Relaxed surfaces of Lu5S2Se6 (P4332)

Miller indices refer to the conventional cell with roughly a = 11.2 Å. A slab's termination, or an adsorbate's site, needn't be the most stable one. Unless it was free, the lattice is the bulk crystal's, which may come from another functional.

A (110) slab (40 Lu, 16 S and 48 Se atoms), relaxed in r2SCAN:
104
Lattice="11.2056 0 0 0 15.8471 0 0 0 31.2434" pbc="T T F"
Se 9.719 0.78 7.263
Se 9.89 3.182 7.263
S 4.529 0.048 7.799
S 3.875 3.914 7.799
Lu 7.042 0.078 8.03
Lu 1.363 3.884 8.03
S 6.71 6.24 9.43
S 1.694 13.569 9.43
Lu 4.202 1.981 9.56
Se 1.583 9.861 9.624
Se 6.821 9.948 9.624
Se 1.42 5.927 9.677
Se 6.984 13.882 9.677
Se 1.386 1.918 9.779
Se 7.018 2.044 9.779
Lu 9.805 1.981 9.842
Lu 4.314 5.683 9.761
Lu 4.091 14.125 9.761
Lu 4.202 9.904 10.118
Lu 7.053 7.762 11.461
Lu 1.351 12.046 11.461
Se 9.843 7.888 11.637
Se 9.767 11.921 11.637
Se 9.781 0.04 11.687
Se 4.196 0.119 11.682
Se 4.208 3.842 11.682
Se 9.829 3.921 11.687
Se 4.168 7.746 11.663
Lu 1.379 7.972 11.655
Lu 7.025 11.837 11.655
Se 4.236 12.062 11.663
Lu 7.004 0.004 11.809
Lu 1.4 3.957 11.809
S 7.112 6.106 13.512
Se 7.014 9.831 13.509
Se 1.39 9.978 13.509
S 1.292 13.703 13.512
Se 1.333 5.985 13.638
Lu 9.805 9.904 13.571
Se 7.071 13.823 13.638
Lu 9.682 5.884 13.699
Lu 9.927 13.924 13.699
Se 6.982 1.92 13.762
Se 1.422 2.042 13.762
Lu 4.202 1.981 13.773
Lu 9.805 1.981 13.857
S 9.887 3.993 15.473
Lu 6.863 7.808 15.453
Lu 1.542 12 15.453
S 9.723 15.816 15.473
Se 9.723 7.944 15.574
Se 9.887 11.865 15.574
Se 4.284 0.02 15.669
Se 4.12 3.942 15.669
Lu 1.26 4.077 15.79
S 4.284 7.892 15.77
S 4.12 11.917 15.77
Lu 7.144 15.732 15.79
Lu 4.202 9.904 17.386
Lu 4.079 6.001 17.544
Se 7.025 9.843 17.482
Lu 9.805 9.904 17.47
Se 1.379 9.966 17.482
Lu 4.325 13.808 17.544
Se 6.936 5.9 17.606
Se 1.468 13.909 17.606
Se 6.993 1.908 17.735
Lu 4.202 1.981 17.673
Se 1.411 2.054 17.735
S 1.51 5.779 17.732
S 6.895 14.03 17.732
Lu 7.002 7.928 19.434
Lu 1.402 11.881 19.434
Lu 1.422 0.048 19.588
Lu 6.982 3.913 19.588
Se 4.24 3.997 19.607
Se 9.771 4.139 19.58
Se 4.226 7.964 19.556
Se 9.811 8.043 19.561
Se 4.178 11.845 19.556
Se 9.799 11.766 19.561
Se 9.839 15.67 19.58
Se 4.164 15.812 19.607
Lu 1.45 4.123 19.782
Lu 6.954 15.686 19.782
Lu 9.805 1.981 21.125
Lu 4.202 9.904 21.401
Lu 9.916 6.202 21.482
Se 1.415 9.841 21.464
Se 6.989 9.967 21.464
Lu 9.693 13.607 21.482
Se 1.218 1.938 21.619
Se 7.186 2.024 21.619
Se 7.023 5.958 21.566
Se 1.381 13.851 21.566
Lu 9.805 9.904 21.683
S 1.107 5.645 21.813
S 7.297 14.164 21.813
Lu 6.965 8.002 23.213
Lu 1.439 11.807 23.213
S 9.478 7.971 23.444
S 10.132 11.838 23.444
Se 4.288 8.704 23.98
Se 4.116 11.105 23.98

A (111) slab (40 Lu, 16 S and 48 Se atoms), relaxed in r2SCAN with the first 36 atoms held:
104
Lattice="15.8471 0 0 7.9235 13.724 0 0 0 28.1932" pbc="T T F"
Lu 11.807 2.152 12.458
Lu 3.884 2.423 12.458
Lu 13.866 5.718 12.458
Lu 8.08 9.149 12.458
Lu 15.847 9.149 12.458
Lu 19.809 9.149 12.458
Lu 13.866 12.58 12.458
Se 5.892 1.145 14.036
Se 11.91 4.53 14.036
Se 5.969 8.049 14.036
Se 13.84 1.121 14.129
Se 1.974 1.178 14.129
S 10.057 1.232 14.138
S 3.962 4.399 14.138
Se 15.823 4.627 14.104
Se 13.917 7.969 14.09
S 9.752 8.094 14.138
Se 17.835 8.068 14.09
Se 7.957 11.426 14.129
Se 11.943 11.432 14.104
Se 15.79 11.412 14.09
Se 19.776 11.39 14.104
S 7.924 4.575 14.262
Lu 9.826 3.386 15.565
Lu 5.943 3.521 15.565
Lu 8.002 6.817 15.565
Lu 0 0 15.693
Lu 3.962 0 15.693
Lu 11.729 0 15.693
Lu 13.866 3.431 15.693
Lu 2.059 3.566 15.693
Lu 9.983 10.158 15.693
Lu 5.943 10.293 15.693
Lu 15.925 6.907 15.82
Lu 13.866 10.203 15.82
Lu 17.75 10.338 15.82
Se 5.102 6.256 7.295
S 18.688 6.223 7.397
Se 7.892 2.348 7.649
S 11.942 8.728 7.559
Se 7.805 9.394 7.635
S 17.654 12.671 7.642
Se 3.747 2.22 7.662
Se 9.921 5.626 7.651
S 15.885 9.081 7.775
Se 15.731 0.101 7.907
Lu 9.916 8.177 8.994
Lu 16.16 11.305 9.084
Lu 9.701 0.896 9.176
Lu 5.853 1.419 9.171
Lu 3.737 4.514 9.221
Lu 17.641 7.885 9.229
Lu 6.044 8.097 9.237
Lu 13.797 8.342 9.163
Lu 8.029 4.51 9.275
Lu 2.006 1.146 9.471
Lu 11.642 4.786 9.473
Lu 7.999 11.413 9.469
Lu 14.235 0.935 10.013
S 11.884 0.276 10.584
Se 13.784 3.526 10.638
Se 15.652 13.627 10.639
Se 7.914 6.887 10.702
Se 15.707 6.851 10.738
Se 19.793 6.995 10.738
S 9.791 10.165 10.74
Se 4.047 0.042 10.818
S 2.027 3.337 10.773
Se 9.869 3.336 10.829
Se 5.851 3.6 10.759
Se 17.897 10.179 10.779
Se 13.972 10.433 10.768
Se 11.94 6.98 10.854
Se 21.776 10.332 10.86
S 8.242 13.529 11.148
S 15.855 9.15 17.138
Se 7.911 2.19 17.187
Se 11.854 2.266 17.301
Se 15.853 2.254 17.301
Se 13.74 5.705 17.295
Se 7.92 9.094 17.328
Se 19.773 9.129 17.349
Se 9.876 12.587 17.305
Se 13.944 12.628 17.263
Se 21.797 12.602 17.331
Se 4.067 2.3 17.361
S 17.511 5.555 17.422
Se 9.941 5.669 17.38
S 11.899 9.481 17.413
S 18.051 12.443 17.403
Se 6.033 5.693 17.527
Lu 19.924 11.413 18.722
Lu 8.043 4.337 18.752
Lu 15.592 4.47 18.772
Lu 5.904 8.088 18.777
Lu 11.925 11.679 18.757
Lu 5.977 1.098 18.888
Lu 11.863 4.378 18.893
Se 21.611 10.247 20.624
Se 13.772 4.149 20.69
Se 12.585 13.389 20.668
Se 9.671 3.482 20.812
Se 7.361 2.782 20.917
Se 4.99 8.111 21.297

A (100) slab (20 Lu, 8 S and 24 Se atoms), relaxed in r2SCAN with the first 26 atoms held:
52
Lattice="11.2056 0 0 0 11.2056 0 0 0 23.8653" pbc="T T F"
Lu 1.401 4.313 10.421
S 9.697 9.697 10.424
Lu 4.202 1.401 10.532
Se 4.224 4.19 10.473
Lu 7.003 4.202 10.532
Se 9.783 4.261 10.544
Se 7.063 6.981 10.52
Lu 9.915 7.114 10.532
Se 4.261 9.817 10.51
Se 6.991 1.423 10.591
Se 1.413 1.46 10.554
S 1.293 6.896 10.64
Lu 7.114 9.805 10.642
Lu 1.511 7.003 13.223
S 6.896 9.913 13.226
Se 4.18 1.342 13.321
Lu 1.401 1.401 13.333
Se 7.016 4.143 13.311
Se 1.388 4.18 13.274
Lu 9.805 4.202 13.333
Lu 4.313 9.694 13.333
Se 1.46 9.827 13.346
Lu 7.003 1.29 13.444
Se 9.827 1.413 13.392
Se 9.864 6.991 13.355
S 4.094 7.111 13.441
S 0.136 11.177 6.315
Se 4.361 7.081 7.188
Se 4.191 1.33 7.624
Se 1.381 9.79 7.636
Se 6.889 4.221 7.74
Se 9.781 7.039 7.668
Se 7.023 9.795 7.685
S 1.581 4.035 7.772
Lu 4.186 4.382 7.806
Lu 7.062 6.915 7.838
Lu 1.543 1.505 7.904
Lu 9.765 9.641 7.913
Lu 4.305 9.71 7.867
Lu 7.145 4.098 15.962
Lu 9.907 7.098 15.998
Lu 4.163 7.167 15.953
Lu 1.459 9.893 16.027
Lu 9.789 1.221 16.06
Se 1.287 1.382 16.125
S 7.184 1.568 16.093
Se 9.794 4.273 16.241
Se 1.421 7.013 16.181
Se 6.984 7.018 16.229
Se 4.178 9.769 16.198
Se 9.964 9.727 16.677
S 5.738 5.631 17.551

A (100) slab (40 Lu, 16 S and 48 Se atoms), relaxed in r2SCAN with the first 26 atoms held:
104
Lattice="11.2056 0 0 0 22.4111 0 0 0 26.6666" pbc="T T F"
S 7.111 1.509 13.226
Lu 4.202 6.893 13.223
S 7.111 12.714 13.226
Lu 4.202 18.099 13.223
Se 1.342 1.388 13.311
Lu 6.893 4.092 13.333
Se 9.746 4.224 13.321
Se 7.026 6.944 13.346
Se 1.379 7.016 13.274
Lu 9.805 7.003 13.333
Lu 1.401 9.805 13.333
Se 1.342 12.594 13.311
Lu 6.893 15.297 13.333
Se 9.746 15.43 13.321
Se 1.379 18.221 13.274
Se 7.026 18.15 13.346
Lu 9.805 18.209 13.333
Lu 1.401 21.01 13.333
Lu 9.694 1.401 13.444
S 4.31 4.31 13.441
Se 4.19 9.746 13.355
Se 9.817 9.783 13.392
Lu 9.694 12.606 13.444
S 4.31 15.515 13.441
Se 4.19 20.951 13.355
Se 9.817 20.988 13.392
Se 7.042 6.967 7.24
Se 4.145 4.422 7.366
S 9.372 9.692 7.431
Se 1.524 1.557 7.627
Se 6.842 1.613 7.692
Se 9.719 4.366 7.69
Lu 1.37 4.351 7.821
S 1.196 6.935 7.807
Lu 4.183 1.858 7.932
Lu 6.882 4.355 7.912
Lu 9.81 7.213 7.889
Se 4.411 10.797 7.987
Lu 7 9.474 8.073
Se 4.316 12.484 9.706
S 6.665 21.234 9.909
Se 1.257 15.369 9.996
Lu 1.353 1.361 10.359
Lu 1.492 7.092 10.414
Lu 6.997 1.274 10.545
Se 1.37 4.212 10.497
Lu 9.776 4.215 10.535
Se 1.518 9.938 10.527
S 6.944 9.939 10.541
Se 9.861 12.63 10.526
Se 7.032 15.255 10.49
Se 1.477 20.988 10.508
Se 4.121 1.373 10.576
Se 9.818 1.422 10.609
Se 6.973 4.188 10.555
Se 9.841 7.041 10.581
S 4.097 7.156 10.633
Lu 4.328 9.705 10.607
Lu 9.749 15.465 10.63
Lu 1.432 18.073 10.6
Se 9.905 18.177 10.571
S 4.03 18.34 10.632
Lu 7.094 12.555 10.736
Lu 1.389 12.732 10.662
Lu 4.303 20.918 10.666
Lu 1.249 1.314 15.918
Lu 4.348 4.47 15.934
Lu 7.114 6.993 16.032
Lu 4.326 9.863 15.977
S 9.883 12.408 16.041
Lu 4.021 15.377 16.001
S 9.985 1.324 16.11
Se 9.792 7.08 16.125
Lu 9.715 9.825 16.074
Lu 7.007 18.083 16.078
Se 4.203 18.19 16.103
Se 9.795 18.301 16.125
Lu 4.188 20.803 16.05
Se 6.961 21 16.114
Se 6.895 4.219 16.234
Se 4.208 7.085 16.172
Se 1.475 9.854 16.172
S 1.441 15.278 16.179
Se 6.914 15.349 16.181
Se 1.468 21.099 16.207
Lu 9.786 21.107 16.226
Se 4.168 12.571 16.342
Lu 1.249 12.66 16.311
Se 6.961 9.634 16.698
Se 4.833 1.069 17.114
S 3.116 2.554 17.382
Lu 1.199 15.572 18.701
Lu 9.911 18.245 18.836
Lu 7.04 20.739 18.754
Se 4.406 21.823 18.774
Lu 7.014 15.299 18.876
Se 4.117 15.671 18.869
S 9.522 20.93 18.871
Lu 4.07 13.038 19.001
Se 6.964 18.155 19.002
Se 1.406 12.811 19.135
Se 9.669 15.559 19.286
S 1.117 18.031 19.336
Se 6.514 12.934 19.97
